Relaxed structures from a DFT study of these cases:
- MoCl5 adsorbed on a full inhibitor layer of butylphosphonic acid (bound by BuPO3H2 → PC4H10O3* + ½ H2; 5.7 per nm²) on bare Ru(0001)
- the reaction [C4H10O3P]H* + MoCl5 → [C4H10O3P]MoCl4* + HCl at a full inhibitor layer of butylphosphonic acid (bound by BuPO3H2 → PC4H10O3* + ½ H2; 5.7 per nm²) on bare Ru(0001)
- the reaction MoCl5 → MoCl4* + Cl* at a full inhibitor layer of butylphosphonic acid (bound by BuPO3H2 → PC4H10O3* + ½ H2; 5.7 per nm²) on bare Ru(0001)
- MoCl5 adsorbed on a full inhibitor layer of butylphosphonic acid (bound by BuPO3H2 → PC4H10O3* + ½ H2; 5.7 per nm²), less one molecule per cell, on bare Ru(0001)
- the reaction [C4H10O3P]* + MoCl5 → Cl* + [C4H10O3P]MoCl4* at a full inhibitor layer of butylphosphonic acid (bound by BuPO3H2 → PC4H10O3* + ½ H2; 5.7 per nm²), less one molecule per cell, on bare Ru(0001)
- the reaction MoCl5 → MoCl4* + Cl* at a full inhibitor layer of butylphosphonic acid (bound by BuPO3H2 → PC4H10O3* + ½ H2; 5.7 per nm²), less one molecule per cell, on bare Ru(0001)

They can include metastable forms and reference structures, such as a clean host or a free molecule. Learned potentials proposed many of the starting structures, and made any amorphous part.

A slab (C36Cl5H90MoO27P9Ru100, net moment 1.8 μB), relaxed in r2SCAN+rVV10 with the first 50 atoms held:
268
Lattice="13.485 0 0 -6.7425 11.6784 0 0 0 32.5" pbc="T T F"
Ru 0 1.557 6
Ru 2.697 1.557 6
Ru 5.394 1.557 6
Ru 8.091 1.557 6
Ru 10.788 1.557 6
Ru -1.349 3.893 6
Ru 1.348 3.893 6
Ru 4.045 3.893 6
Ru 6.742 3.893 6
Ru 9.439 3.893 6
Ru -2.697 6.229 6
Ru 0 6.229 6
Ru 2.697 6.229 6
Ru 5.394 6.229 6
Ru 8.091 6.229 6
Ru -4.046 8.564 6
Ru -1.349 8.564 6
Ru 1.348 8.564 6
Ru 4.045 8.564 6
Ru 6.742 8.564 6
Ru -5.394 10.9 6
Ru -2.697 10.9 6
Ru 0 10.9 6
Ru 2.697 10.9 6
Ru 5.394 10.9 6
Ru 1.348 0.779 8.126
Ru 4.045 0.779 8.126
Ru 6.742 0.779 8.126
Ru 9.439 0.779 8.126
Ru 12.136 0.779 8.126
Ru 0 3.114 8.126
Ru 2.697 3.114 8.126
Ru 5.394 3.114 8.126
Ru 8.091 3.114 8.126
Ru 10.788 3.114 8.126
Ru -1.349 5.45 8.126
Ru 1.348 5.45 8.126
Ru 4.045 5.45 8.126
Ru 6.742 5.45 8.126
Ru 9.439 5.45 8.126
Ru -2.697 7.786 8.126
Ru 0 7.786 8.126
Ru 2.697 7.786 8.126
Ru 5.394 7.786 8.126
Ru 8.091 7.786 8.126
Ru -4.046 10.121 8.126
Ru -1.349 10.121 8.126
Ru 1.348 10.121 8.126
Ru 4.045 10.121 8.126
Ru 6.742 10.121 8.126
Ru 2.699 1.558 10.248
Ru 5.401 1.553 10.242
Ru 10.785 1.555 10.241
Ru 4.042 3.897 10.249
Ru 0.004 1.563 10.253
Ru 8.091 1.56 10.258
Ru -1.35 3.889 10.264
Ru 1.343 3.899 10.26
Ru 6.754 3.893 10.254
Ru 9.427 3.892 10.268
Ru -2.702 6.226 10.263
Ru 0 6.225 10.261
Ru 2.69 6.233 10.264
Ru 5.394 6.23 10.25
Ru 8.091 6.234 10.256
Ru -4.05 8.561 10.256
Ru -1.346 8.563 10.253
Ru 1.351 8.56 10.27
Ru 4.044 8.564 10.259
Ru 6.743 8.566 10.26
Ru -5.394 10.899 10.259
Ru -2.69 10.895 10.251
Ru 0.012 10.894 10.262
Ru 2.703 10.885 10.262
Ru 5.395 10.898 10.259
Ru 1.367 0.785 12.295
Ru 4.064 0.782 12.265
Ru 6.734 0.767 12.286
Ru 9.436 0.752 12.267
Ru 12.129 0.801 12.262
Ru 0.001 3.111 12.308
Ru 2.692 3.114 12.274
Ru 5.389 3.109 12.257
Ru 8.076 3.086 12.329
Ru 10.769 3.098 12.284
Ru -1.364 5.445 12.299
Ru 6.738 5.442 12.279
Ru 1.349 5.463 12.305
Ru 4.048 5.461 12.291
Ru 9.423 5.459 12.298
Ru -2.698 7.788 12.281
Ru -0.01 7.77 12.282
Ru 2.721 7.798 12.316
Ru 5.399 7.782 12.257
Ru 8.075 7.797 12.306
Ru -4.034 10.127 12.28
Ru -1.318 10.126 12.288
Ru 1.375 10.099 12.304
Ru 4.069 10.099 12.316
Ru 6.747 10.126 12.3
O 9.313 0.617 14.308
O 4.073 0.789 14.344
O 12.047 0.823 14.304
O 6.646 5.268 14.347
O -0.199 7.692 14.347
O 2.638 3.145 14.374
O 10.678 3.114 14.351
O 5.228 3.209 14.432
O 1.383 5.381 14.42
O 9.458 5.41 14.414
O 8.128 7.954 14.388
O -1.144 10.088 14.435
O -3.926 10.215 14.405
O 1.536 0.64 14.481
O 6.79 0.696 14.549
O 7.994 2.832 14.496
O 0.09 3.262 14.461
O 4.126 5.482 14.508
O 3.054 7.733 14.532
O -2.635 8.041 14.492
O 4.324 10.068 14.469
H 4.31 2.858 14.601
H -0.831 4.466 14.629
O -1.528 5.226 14.606
H -3.329 8.764 14.604
O 6.729 10.458 14.559
H -6.039 11.27 14.579
H 3.449 6.814 14.703
H -0.15 11.423 14.768
P 1.424 3.916 14.901
P 10.555 4.501 14.943
P -1.197 8.652 14.943
P 5.315 11.129 14.924
P -3.842 11.675 14.892
P 8.188 1.404 14.955
P 5.375 4.734 14.957
H 5.464 8.543 15.095
O 1.557 9.624 15.292
H 8.165 5.801 15.611
H 1.127 6.599 15.569
O 5.864 7.791 15.583
P 7.446 7.759 15.694
P 2.256 8.404 15.757
O 7.81 6.379 16.337
O 1.411 7.192 16.315
H -0.727 1.696 16.471
C 8.532 1.194 16.707
H 9.585 1.499 16.748
C 1.527 3.896 16.688
C 10.341 4.321 16.709
C 5.554 4.455 16.716
C -1.283 8.605 16.736
H 7.652 9.893 16.661
C 5.218 11.381 16.695
C -3.731 11.643 16.684
H 8.536 0.103 16.83
H 3.444 2.077 16.794
H 9.306 3.973 16.805
H 6.611 4.176 16.764
H 5.005 3.531 16.924
H 2.442 4.44 16.949
H 4.169 9.244 16.906
H 4.149 11.516 16.886
H 1.672 2.852 16.976
H 10.971 3.482 17.015
H 0.038 5.423 17.041
H -2.342 8.449 16.97
H -4.443 8.868 16.959
C 7.947 8.894 16.971
H -3.216 10.722 16.967
H -0.769 7.695 17.052
H -1.195 10.731 17.136
H -4.75 11.536 17.055
C 12.756 0.901 17.222
C 3.343 8.596 17.163
H 5.51 10.472 17.224
H 0.315 0.599 17.348
H 4.751 1.06 17.329
H -0.518 3.775 17.271
H -3.504 6.375 17.254
H 3.754 7.601 17.348
C 3.662 1.168 17.359
C 0.323 4.449 17.442
H 0.313 9.901 17.39
H 5.49 6.492 17.481
C -0.764 9.804 17.525
C -2.914 5.527 17.611
H -1.867 5.829 17.565
H 7.686 2.936 17.678
C 5.248 5.482 17.803
H 6.762 1.47 17.93
C 7.78 1.863 17.853
H 4.176 5.466 18.025
H 2.444 10.171 18.341
H 11.328 2.022 18.366
H 6.342 8.64 18.402
C 7.436 8.576 18.376
C 2.621 9.092 18.421
H 1.639 8.62 18.505
C 12.217 1.415 18.559
H 2.287 5.905 18.627
H 7.69 7.545 18.642
C 3.169 1.313 18.796
H 2.078 1.44 18.786
C 0.6 4.57 18.941
H 7.098 5.343 18.853
H -0.537 2.092 19.006
H 3.623 3.418 19.03
C -1.111 9.638 19.001
H 9.527 2.108 19.068
H 9.154 4.879 19.089
C 6.042 5.133 19.059
C 10.198 5.213 19.055
H -2.195 9.502 19.099
H -5.697 10.564 19.127
C 8.54 1.647 19.164
H 5.978 4.057 19.226
H 0.832 6.703 19.201
H 4.293 11.392 19.21
H 3.345 0.375 19.336
H 8.728 0.575 19.291
H 1.108 3.663 19.284
C 1.432 5.793 19.297
H 10.794 4.369 19.421
H -0.666 8.707 19.371
C -5.453 9.532 19.405
H -4.359 9.464 19.357
H 5.65 0.063 19.511
C 3.809 2.468 19.542
H -0.348 4.606 19.487
C 11.854 0.34 19.569
H 4.89 2.333 19.609
H 4.42 9.194 19.599
H -3.71 7.251 19.659
C 3.409 8.781 19.687
H 3.525 7.696 19.76
H 0.427 10.907 19.839
H 5.963 11.371 19.788
C -0.659 10.803 19.862
C -3.091 6.406 19.974
H -2.049 6.733 19.968
H 5.663 6.941 20.203
H 1.801 5.741 20.322
C 5.591 5.858 20.316
C 7.871 2.204 20.41
H 7.774 3.289 20.354
H 11.545 0.796 20.51
H 6.877 1.782 20.565
H 3.417 2.562 20.556
H 4.556 5.611 20.564
C 7.564 9.248 20.823
C 2.739 9.309 20.946
H 6.476 9.316 20.902
H 2.653 10.398 20.925
H -0.954 10.67 20.904
H -3.341 6.158 21.006
H 7.857 8.243 21.137
H 1.735 8.891 21.057
H 6.206 5.573 21.172
H 8.472 1.983 21.293
Cl 0.802 1.801 21.448
H -5.495 9.961 21.53
H 3.305 9.039 21.838
Cl 11.35 3.085 22.022
Cl -0.345 5.774 22.202
Mo 0.102 3.594 22.702
Cl 2.377 4.19 22.931
Cl -0.229 3.098 24.84

A slab (C36Cl5H90MoO27P9Ru100, net moment 1.8 μB), relaxed in r2SCAN+rVV10 with the first 50 atoms held:
268
Lattice="13.485 0 0 -6.7425 11.6784 0 0 0 32.5" pbc="T T F"
Ru 0 1.557 6
Ru 2.697 1.557 6
Ru 5.394 1.557 6
Ru 8.091 1.557 6
Ru 10.788 1.557 6
Ru -1.349 3.893 6
Ru 1.348 3.893 6
Ru 4.045 3.893 6
Ru 6.742 3.893 6
Ru 9.439 3.893 6
Ru -2.697 6.229 6
Ru 0 6.229 6
Ru 2.697 6.229 6
Ru 5.394 6.229 6
Ru 8.091 6.229 6
Ru -4.046 8.564 6
Ru -1.349 8.564 6
Ru 1.348 8.564 6
Ru 4.045 8.564 6
Ru 6.742 8.564 6
Ru -5.394 10.9 6
Ru -2.697 10.9 6
Ru 0 10.9 6
Ru 2.697 10.9 6
Ru 5.394 10.9 6
Ru 1.348 0.779 8.126
Ru 4.045 0.779 8.126
Ru 6.742 0.779 8.126
Ru 9.439 0.779 8.126
Ru 12.136 0.779 8.126
Ru 0 3.114 8.126
Ru 2.697 3.114 8.126
Ru 5.394 3.114 8.126
Ru 8.091 3.114 8.126
Ru 10.788 3.114 8.126
Ru -1.349 5.45 8.126
Ru 1.348 5.45 8.126
Ru 4.045 5.45 8.126
Ru 6.742 5.45 8.126
Ru 9.439 5.45 8.126
Ru -2.697 7.786 8.126
Ru 0 7.786 8.126
Ru 2.697 7.786 8.126
Ru 5.394 7.786 8.126
Ru 8.091 7.786 8.126
Ru -4.046 10.121 8.126
Ru -1.349 10.121 8.126
Ru 1.348 10.121 8.126
Ru 4.045 10.121 8.126
Ru 6.742 10.121 8.126
Ru 2.703 1.56 10.245
Ru 5.4 1.552 10.243
Ru 10.785 1.554 10.24
Ru 4.041 3.897 10.248
Ru 0.002 1.563 10.251
Ru 8.089 1.56 10.257
Ru -1.349 3.887 10.262
Ru 1.343 3.899 10.258
Ru 6.754 3.894 10.254
Ru 9.426 3.892 10.268
Ru -2.703 6.225 10.26
Ru 0.001 6.226 10.26
Ru 2.69 6.232 10.264
Ru 5.395 6.23 10.251
Ru 8.091 6.234 10.257
Ru -4.051 8.561 10.256
Ru -1.346 8.564 10.252
Ru 1.351 8.559 10.27
Ru 4.045 8.564 10.26
Ru 6.744 8.569 10.262
Ru -5.395 10.895 10.258
Ru -2.689 10.895 10.253
Ru 0.011 10.894 10.263
Ru 2.703 10.885 10.261
Ru 5.397 10.895 10.259
Ru 1.366 0.787 12.28
Ru 4.062 0.783 12.266
Ru 6.734 0.766 12.287
Ru 9.433 0.752 12.266
Ru 12.129 0.8 12.263
Ru 0 3.111 12.307
Ru 2.691 3.115 12.272
Ru 5.388 3.111 12.258
Ru 8.074 3.085 12.331
Ru 10.769 3.097 12.283
Ru -1.364 5.442 12.297
Ru 6.739 5.441 12.28
Ru 1.35 5.463 12.304
Ru 4.048 5.461 12.291
Ru 9.424 5.458 12.298
Ru -2.695 7.784 12.277
Ru -0.011 7.77 12.281
Ru 2.721 7.797 12.319
Ru 5.399 7.783 12.26
Ru 8.076 7.799 12.308
Ru -4.035 10.124 12.282
Ru -1.319 10.123 12.29
Ru 1.376 10.099 12.303
Ru 4.068 10.099 12.317
Ru 6.753 10.133 12.315
O 9.308 0.616 14.304
O 12.053 0.806 14.294
O 10.68 3.11 14.347
O -0.194 7.692 14.344
O 4.062 0.796 14.358
O 2.634 3.135 14.377
O 5.22 3.214 14.435
O 6.649 5.268 14.35
O 1.386 5.378 14.421
O 9.462 5.407 14.41
O 8.151 7.948 14.391
O -1.16 10.078 14.439
O 4.302 10.071 14.448
O -3.924 10.206 14.422
O 1.542 0.637 14.518
O 7.991 2.831 14.501
O 0.091 3.259 14.463
O 4.127 5.487 14.514
O 3.039 7.73 14.533
O -2.626 7.999 14.485
O 6.731 10.437 14.532
O 6.786 0.693 14.551
H 4.29 2.885 14.594
H -0.828 4.455 14.627
O -1.524 5.219 14.604
H -3.356 8.667 14.62
H -5.908 11.51 14.589
H 3.446 6.814 14.704
H -0.142 11.42 14.77
P 1.424 3.915 14.903
P 10.558 4.498 14.94
P -1.201 8.641 14.942
P 5.35 11.093 14.897
P -3.805 11.643 14.923
P 8.187 1.401 14.957
P 5.376 4.738 14.961
H 5.473 8.561 15.065
O 1.545 9.618 15.318
O 5.861 7.795 15.545
H 8.128 5.8 15.62
H 1.13 6.587 15.574
P 7.439 7.77 15.686
P 2.25 8.396 15.765
O 7.796 6.393 16.342
O 1.405 7.182 16.321
H -0.704 1.667 16.456
H 7.631 9.904 16.641
C 8.529 1.181 16.708
C 1.527 3.896 16.69
C 10.339 4.305 16.704
C 5.556 4.456 16.719
C -1.299 8.586 16.733
C 5.228 11.356 16.669
C -3.713 11.626 16.713
H 8.523 0.089 16.824
H 9.584 1.476 16.753
H 3.452 2.064 16.803
H 9.305 3.947 16.786
H 6.609 4.165 16.766
H 4.156 11.499 16.842
H 4.998 3.538 16.926
H 4.169 9.23 16.906
H 1.681 2.854 16.98
H 10.971 3.465 17.002
H 2.437 4.449 16.951
H 0.022 5.41 17.036
H -0.797 7.668 17.046
H -2.362 8.439 16.958
H -4.467 8.88 16.969
C 7.924 8.909 16.965
H -3.198 10.71 17.008
H -1.182 10.709 17.139
H -4.737 11.517 17.07
C 12.761 0.873 17.209
C 3.344 8.582 17.166
H 5.507 10.45 17.21
H -0.518 3.757 17.265
H -3.541 6.342 17.289
H 3.754 7.587 17.349
H 0.316 0.567 17.361
H 4.755 1.058 17.369
C 3.666 1.163 17.382
C 0.315 4.439 17.439
H 0.307 9.856 17.41
H 5.504 6.493 17.485
C -0.772 9.774 17.532
C -2.936 5.498 17.629
H -1.894 5.819 17.593
H 7.701 2.927 17.69
C 5.258 5.484 17.807
H 6.753 1.472 17.921
C 7.779 1.85 17.856
H 4.187 5.474 18.033
H 11.304 1.991 18.318
H 2.45 10.158 18.346
C 7.396 8.595 18.366
H 6.303 8.684 18.385
C 2.624 9.079 18.425
C 12.196 1.394 18.532
H 1.64 8.61 18.508
H 2.286 5.884 18.649
H 7.624 7.558 18.627
C 3.152 1.323 18.81
H 2.062 1.45 18.783
C 0.583 4.563 18.939
H 7.11 5.35 18.86
H -0.572 2.083 18.986
H 3.609 3.43 19.022
C -1.141 9.611 19.003
H 9.518 2.057 19.09
H 9.154 4.749 19.08
C 6.055 5.132 19.062
C 10.176 5.145 19.064
H -2.227 9.482 19.087
H -5.692 10.57 19.133
C 8.523 1.61 19.17
H 5.999 4.053 19.22
H 0.825 6.696 19.186
H 4.282 11.361 19.171
H 8.693 0.534 19.288
H 1.083 3.653 19.289
C 1.416 5.783 19.302
H 3.321 0.392 19.364
H 10.816 4.333 19.43
H -0.707 8.677 19.38
H -4.384 9.433 19.362
C -5.476 9.53 19.404
H 5.635 0.038 19.504
C 11.827 0.322 19.544
H -0.37 4.606 19.477
H 4.863 2.349 19.638
C 3.783 2.487 19.551
H 4.42 9.171 19.608
H -3.881 7.137 19.694
C 3.407 8.763 19.692
H 3.516 7.678 19.767
H 5.94 11.367 19.784
C -0.692 10.774 19.869
H 0.395 10.867 19.866
C -3.202 6.337 20.001
H -2.187 6.741 20.004
H 5.659 6.928 20.22
H 1.764 5.735 20.334
C 5.597 5.843 20.324
C 7.849 2.164 20.415
H 7.769 3.252 20.372
H 11.491 0.78 20.474
H 6.846 1.756 20.554
H 3.374 2.597 20.556
H 4.563 5.585 20.568
C 7.528 9.25 20.819
C 2.736 9.296 20.948
H 6.442 9.349 20.896
H 2.655 10.387 20.925
H -1.01 10.651 20.905
H -3.437 6.055 21.028
H 7.792 8.237 21.13
H 1.73 8.883 21.058
H 6.214 5.557 21.178
H 8.436 1.923 21.302
Cl 0.759 1.776 21.461
H -5.514 9.948 21.531
H 3.299 9.027 21.843
Cl 11.295 3.012 22.08
Cl -0.432 5.724 22.185
Mo 0.048 3.561 22.717
Cl 2.317 4.192 22.925
Cl -0.249 3.084 24.866

A slab (C32Cl5H80MoO24P8Ru100, net moment 1.8 μB), relaxed in r2SCAN+rVV10 with the first 50 atoms held:
250
Lattice="13.485 0 0 -6.7425 11.6784 0 0 0 32.5" pbc="T T F"
Ru 0 1.557 6
Ru 2.697 1.557 6
Ru 5.394 1.557 6
Ru 8.091 1.557 6
Ru 10.788 1.557 6
Ru -1.349 3.893 6
Ru 1.348 3.893 6
Ru 4.045 3.893 6
Ru 6.742 3.893 6
Ru 9.439 3.893 6
Ru -2.697 6.229 6
Ru 0 6.229 6
Ru 2.697 6.229 6
Ru 5.394 6.229 6
Ru 8.091 6.229 6
Ru -4.046 8.564 6
Ru -1.349 8.564 6
Ru 1.348 8.564 6
Ru 4.045 8.564 6
Ru 6.742 8.564 6
Ru -5.394 10.9 6
Ru -2.697 10.9 6
Ru 0 10.9 6
Ru 2.697 10.9 6
Ru 5.394 10.9 6
Ru 1.348 0.779 8.126
Ru 4.045 0.779 8.126
Ru 6.742 0.779 8.126
Ru 9.439 0.779 8.126
Ru 12.136 0.779 8.126
Ru 0 3.114 8.126
Ru 2.697 3.114 8.126
Ru 5.394 3.114 8.126
Ru 8.091 3.114 8.126
Ru 10.788 3.114 8.126
Ru -1.349 5.45 8.126
Ru 1.348 5.45 8.126
Ru 4.045 5.45 8.126
Ru 6.742 5.45 8.126
Ru 9.439 5.45 8.126
Ru -2.697 7.786 8.126
Ru 0 7.786 8.126
Ru 2.697 7.786 8.126
Ru 5.394 7.786 8.126
Ru 8.091 7.786 8.126
Ru -4.046 10.121 8.126
Ru -1.349 10.121 8.126
Ru 1.348 10.121 8.126
Ru 4.045 10.121 8.126
Ru 6.742 10.121 8.126
Ru 0.002 1.564 10.246
Ru 5.402 1.555 10.249
Ru 10.776 1.553 10.242
Ru 0 6.225 10.236
Ru -1.35 8.561 10.247
Ru 2.702 1.564 10.252
Ru 8.098 1.558 10.263
Ru -1.355 3.889 10.256
Ru 1.344 3.898 10.254
Ru 4.043 3.896 10.256
Ru 6.75 3.897 10.264
Ru 9.431 3.896 10.262
Ru -2.705 6.218 10.251
Ru 2.695 6.228 10.252
Ru 5.401 6.231 10.254
Ru 8.091 6.232 10.256
Ru -4.056 8.564 10.262
Ru 1.349 8.563 10.27
Ru 4.049 8.574 10.254
Ru 6.745 8.569 10.27
Ru -5.394 10.895 10.267
Ru -2.695 10.895 10.255
Ru 0.018 10.885 10.267
Ru 2.695 10.891 10.284
Ru 5.396 10.899 10.263
Ru 1.369 0.797 12.282
Ru 4.065 0.785 12.274
Ru 6.745 0.752 12.27
Ru 9.431 0.776 12.32
Ru 12.122 0.823 12.257
Ru -0.021 3.124 12.294
Ru 2.681 3.125 12.292
Ru 5.381 3.112 12.276
Ru 8.094 3.121 12.314
Ru 10.77 3.144 12.277
Ru -1.385 5.428 12.27
Ru 6.753 5.446 12.314
Ru 9.462 5.429 12.276
Ru 1.337 5.468 12.288
Ru 4.048 5.463 12.286
Ru -0.034 7.747 12.274
Ru -2.721 7.752 12.272
Ru 2.737 7.785 12.279
Ru 5.401 7.793 12.26
Ru 8.077 7.788 12.325
Ru -4.036 10.126 12.3
Ru -1.332 10.105 12.28
Ru 4.076 10.124 12.324
Ru 6.746 10.142 12.327
Ru 1.366 10.056 12.367
O 12.018 0.924 14.291
O -0.378 7.555 14.331
O 6.783 0.738 14.448
O 4.102 0.791 14.408
O 8.018 2.998 14.423
O 0.012 3.238 14.364
O 2.555 3.203 14.426
O 1.294 5.415 14.382
O 3.18 7.79 14.443
O 8.155 7.924 14.443
O -1.291 9.971 14.351
O -3.942 10.228 14.436
O 1.566 0.683 14.497
O 9.258 0.767 14.45
O 5.115 3.232 14.503
O 6.615 5.255 14.461
O 4.09 5.522 14.5
O -2.754 7.856 14.504
O 4.29 10.2 14.465
H 4.126 3.011 14.599
O 1.478 9.584 14.585
O 6.712 10.551 14.568
H -5.924 11.549 14.589
H 5.861 0.929 14.746
H 3.517 6.857 14.692
H -3.563 8.399 14.666
P 8.087 1.58 14.947
P 1.268 3.947 14.874
P -1.35 8.567 14.906
P 5.331 11.224 14.925
P -3.816 11.658 14.94
P 5.298 4.754 15.014
H 5.565 8.659 15.026
P 2.188 8.57 15.429
H 1.149 6.692 15.457
O 5.868 7.897 15.566
H 7.559 5.707 15.711
P 7.442 7.783 15.749
O 1.425 7.388 16.121
H -1.012 1.909 16.446
O 7.712 6.393 16.416
H 7.686 9.903 16.647
C 7.957 1.622 16.729
C 1.197 4.017 16.664
C -1.343 8.684 16.694
H 4.062 9.137 16.724
H 2.823 10.372 16.711
H -1.139 10.833 16.734
C 5.199 11.53 16.697
C -3.791 11.675 16.733
C 5.321 4.557 16.799
H -0.251 5.63 16.752
C 2.992 9.304 16.848
H 4.123 11.64 16.841
H 3.164 2.14 16.876
H 8.367 3.732 16.882
H -0.938 4.033 16.884
H 6.888 1.677 16.968
H 1.289 2.998 17.049
H 4.724 3.66 16.993
H 6.353 4.28 17.037
H 2.079 4.575 16.998
H -2.387 8.622 17.02
C 7.946 8.912 17.014
H 0.353 9.994 16.99
H 8.307 0.665 17.128
H -0.856 7.796 17.104
H -4.449 8.857 17.081
H -3.261 10.787 17.08
H -4.828 11.549 17.05
C 12.579 1.143 17.218
H 9.762 2.736 17.168
C -0.092 4.647 17.204
C -0.71 9.965 17.244
H 4.609 1.248 17.315
H 5.094 6.666 17.311
H 5.499 10.651 17.272
H 0.17 1.009 17.376
C 3.516 1.246 17.401
C 8.687 2.804 17.366
C 4.854 5.686 17.723
H 3.763 5.65 17.806
C 2.57 8.869 18.248
H 6.231 8.609 18.297
H 10.83 1.452 18.42
H 2.833 7.823 18.413
C 7.325 8.642 18.384
H 1.487 8.928 18.369
C 11.909 1.604 18.52
H -1.44 2.679 18.63
C -0.075 4.782 18.727
H 7.643 7.661 18.744
C -0.916 10.074 18.748
H 6.061 0.546 18.934
H 2.001 1.298 18.912
C 3.096 1.296 18.867
C 8.424 2.891 18.863
H 1.856 5.771 18.924
H 0.479 6.868 18.874
H 7.339 2.925 19.028
H 8.765 5.022 18.979
H 6.564 5.744 19.006
H -1.987 10.062 18.973
H -6.06 10.693 19.012
H 3.311 3.438 19.138
H -1.092 4.961 19.086
C 5.494 5.539 19.102
H 3.064 10.804 19.061
H 0.241 3.831 19.173
C 0.818 5.897 19.244
H -0.525 9.175 19.24
H 4.332 9.615 19.224
H 0.803 11.316 19.219
C 3.246 9.746 19.297
H 3.414 0.377 19.372
H 8.769 1.974 19.356
H 10.172 4.06 19.402
H 5.415 4.5 19.429
H -4.652 9.736 19.447
C 7.74 9.712 19.384
C -0.281 11.305 19.37
C 9.084 4.108 19.485
Cl -2.962 7.295 19.515
C 3.638 2.505 19.607
H 4.731 2.493 19.618
C 12.381 0.92 19.794
H 4.904 7.49 19.843
H 5.474 11.521 19.768
H -0.039 1.09 19.968
C 4.87 6.443 20.151
H 0.801 5.931 20.334
H 3.823 6.18 20.322
H -0.475 11.333 20.443
H 8.852 4.208 20.545
H 3.301 2.52 20.644
H 11.845 1.314 20.66
C 2.775 9.452 20.712
H 6.08 9.44 20.766
C 7.174 9.468 20.773
H 1.711 9.667 20.821
H 2.921 8.401 20.969
H 5.394 6.366 21.105
H 7.531 8.517 21.173
H 3.315 10.055 21.444
H 7.491 10.247 21.467
Cl -2.912 9.881 21.588
Mo -2.388 7.548 21.72
Cl -1.83 5.25 21.827
Cl -0.266 8.098 22.269
Cl -3.972 7.278 23.291
